Relaxed crystal structures

SrLa2NiTe5 (Pmmm), relaxed in r2SCAN:
{"group": "Pmmm", "cell": {"a": 4.327, "b": 7.857, "c": 11.195}, "sites": [["Sr", "1a", 0, 0, 0], ["La", "2r", 0, 0.5, 0.2849], ["Ni", "1f", 0.5, 0.5, 0], ["Te", "1h", 0.5, 0.5, 0.5], ["Te", "4v", 0.5, 0.2613, 0.1564]]}

SrLa2NiTe5 (Pnma), relaxed in r2SCAN:
{"group": "Pnma", "cell": {"a": 13.89, "b": 9.678, "c": 8.699}, "sites": [["La", "8d", 0.1815, 1.0036, 0.029], ["Sr", "4c", -0.0056, 0.25, 0.5717], ["Ni", "4c", 0.3763, 0.25, 0.2946], ["Te", "8d", 0.4001, 0.0251, 0.1693], ["Te", "4c", 0.1928, 0.25, 0.3287], ["Te", "4c", 0.4939, 0.25, 0.5202], ["Te", "4c", 0.2761, 0.25, 0.805]]}

SrLa2NiTe5 (P1), relaxed in r2SCAN:
{"group": "P1", "cell": {"a": 6.53, "b": 9.437, "c": 9.905, "alpha": 112.41, "beta": 90.31, "gamma": 90.6}, "sites": [["Sr", "1a", 0, 0, 0], ["Sr", "1a", 0.485, 0.6922, 0.8635], ["La", "1a", 0.487, 0.3388, 0.2851], ["La", "1a", 0.4919, 0.9994, 0.6121], ["La", "1a", 0.9899, 0.7047, 0.2627], ["La", "1a", 0.9945, 0.3557, 0.5715], ["Ni", "1a", 0.1322, 0.3886, 0.9632], ["Ni", "1a", 0.4691, 0.3109, 0.9123], ["Te", "1a", 0.0157, 0.136, 0.7439], ["Te", "1a", 0.241, 0.0311, 0.3266], ["Te", "1a", 0.2415, 0.667, 0.5416], ["Te", "1a", 0.4637, 0.5726, 0.1301], ["Te", "1a", 0.4995, 0.3464, 0.6639], ["Te", "1a", 0.5034, 0.0655, 0.9569], ["Te", "1a", 0.7389, 0.6666, 0.5385], ["Te", "1a", 0.7435, 0.0308, 0.3282], ["Te", "1a", 0.9809, 0.6262, 0.9125], ["Te", "1a", 0.986, 0.3499, 0.1993]]}

SrLa2NiTe5 (P4/nmm), relaxed in r2SCAN:
{"group": "P4/nmm", "origin": 2, "cell": {"a": 4.714, "c": 25.253}, "sites": [["La", "2c", 0.25, 0.25, 0.0883], ["Te", "2c", 0.25, 0.25, 0.9539], ["Ni", "2c", 0.25, 0.25, 0.8541], ["Te", "4f", 0.75, 0.25, 0.1826], ["La", "2c", 0.25, 0.25, 0.7149], ["Te", "2c", 0.25, 0.25, 0.3128], ["Te", "2c", 0.25, 0.25, 0.5728], ["Sr", "2c", 0.25, 0.25, 0.4395]]}

SrLa2NiTe5 (P21/m), relaxed in r2SCAN:
{"group": "P2_1/m", "cell": {"a": 4.629, "b": 4.567, "c": 25.697, "beta": 90.29}, "sites": [["La", "2e", 0.2324, 0.25, 0.0895], ["Te", "2e", 0.2849, 0.25, 0.9495], ["Ni", "2e", 0.8364, 0.25, 0.0075], ["Te", "2e", 0.7406, 0.25, 0.1868], ["Te", "2e", 0.7599, 0.25, 0.8127], ["La", "2e", 0.2559, 0.25, 0.7141], ["Te", "2e", 0.2451, 0.25, 0.3143], ["Te", "2e", 0.2518, 0.25, 0.5719], ["Sr", "2e", 0.2485, 0.25, 0.44]]}

SrLa2NiTe5 (P21/m), relaxed in r2SCAN:
{"group": "P2_1/m", "cell": {"a": 4.565, "b": 4.683, "c": 104.345, "beta": 91.04}, "sites": [["Ni", "2e", 0.3506, 0.25, 0.0091], ["Ni", "4f", 0.8493, 0.5025, 0.0098], ["Ni", "2e", 0.3583, 0.75, 0.0089], ["Te", "2e", 0.055, 0.25, 0.03], ["La", "2e", 0.5594, 0.75, 0.0371], ["Te", "2e", 0.068, 0.75, 0.0608], ["Te", "2e", 0.5686, 0.25, 0.0607], ["La", "2e", 0.0779, 0.25, 0.0849], ["Te", "2e", 0.581, 0.75, 0.093], ["Te", "2e", 0.0907, 0.25, 0.1167], ["La", "2e", 0.5941, 0.75, 0.1248], ["Te", "2e", 0.1041, 0.75, 0.1491], ["Te", "2e", 0.604, 0.25, 0.149], ["La", "2e", 0.1141, 0.25, 0.1732], ["Te", "2e", 0.6175, 0.75, 0.1813], ["Te", "2e", 0.1272, 0.25, 0.205], ["La", "2e", 0.6306, 0.75, 0.2131], ["Te", "2e", 0.1406, 0.75, 0.2374], ["Te", "2e", 0.6406, 0.25, 0.2373], ["La", "2e", 0.1507, 0.25, 0.2616], ["Te", "2e", 0.654, 0.75, 0.2697], ["Te", "2e", 0.1639, 0.25, 0.2934], ["La", "2e", 0.6672, 0.75, 0.3015], ["Te", "2e", 0.1772, 0.75, 0.3258], ["Te", "2e", 0.6772, 0.25, 0.3257], ["La", "2e", 0.1873, 0.25, 0.3501], ["Te", "2e", 0.6901, 0.75, 0.3569], ["Te", "2e", 0.202, 0.25, 0.3855], ["Sr", "2e", 0.7029, 0.75, 0.3877], ["Sr", "2e", 0.2158, 0.25, 0.4187], ["Te", "2e", 0.7161, 0.75, 0.4195], ["Te", "2e", 0.2295, 0.25, 0.4513], ["Sr", "2e", 0.7296, 0.75, 0.4516], ["Sr", "2e", 0.2431, 0.25, 0.4837], ["Te", "2e", 0.7432, 0.75, 0.4839]]}

SrLa2NiTe5 (Cm), relaxed in r2SCAN:
{"group": "Cm", "cell": {"a": 14.594, "b": 4.52, "c": 9.879, "beta": 113.34}, "sites": [["La", "2a", 0, 0, 0], ["La", "2a", 0.1761, 0, 0.7103], ["Sr", "2a", 0.8306, 0, 0.3291], ["Ni", "2a", 0.5637, 0, 0.3132], ["Te", "2a", 0.1538, 0, 0.345], ["Te", "2a", 0.826, 0, 0.6864], ["Te", "2a", 0.3853, 0, 0.1044], ["Te", "2a", 0.6382, 0, 0.9428], ["Te", "2a", 0.5059, 0, 0.5259]]}

SrLa2NiTe5 (P21/m), relaxed in r2SCAN:
{"group": "P2_1/m", "cell": {"a": 9.097, "b": 13.624, "c": 9.492, "beta": 90.45}, "sites": [["Sr", "4f", 0.1283, 0.0862, 0.1938], ["La", "2e", 0.3756, 0.25, 0.7533], ["La", "2e", 0.8826, 0.25, 0.7642], ["La", "4f", 0.3759, 0.5829, 0.7688], ["Ni", "2e", 0.3934, 0.25, 0.4662], ["Ni", "2e", 0.6224, 0.25, 0.9929], ["Te", "2e", 0.1123, 0.25, 0.4697], ["Te", "2e", 0.3866, 0.25, 0.1314], ["Te", "2e", 0.6763, 0.25, 0.4822], ["Te", "2e", 0.8657, 0.25, 0.1218], ["Te", "4f", 0.126, 0.0836, 0.8388], ["Te", "4f", 0.3636, 0.0655, 0.4847], ["Te", "4f", 0.3762, 0.5882, 0.1376]]}
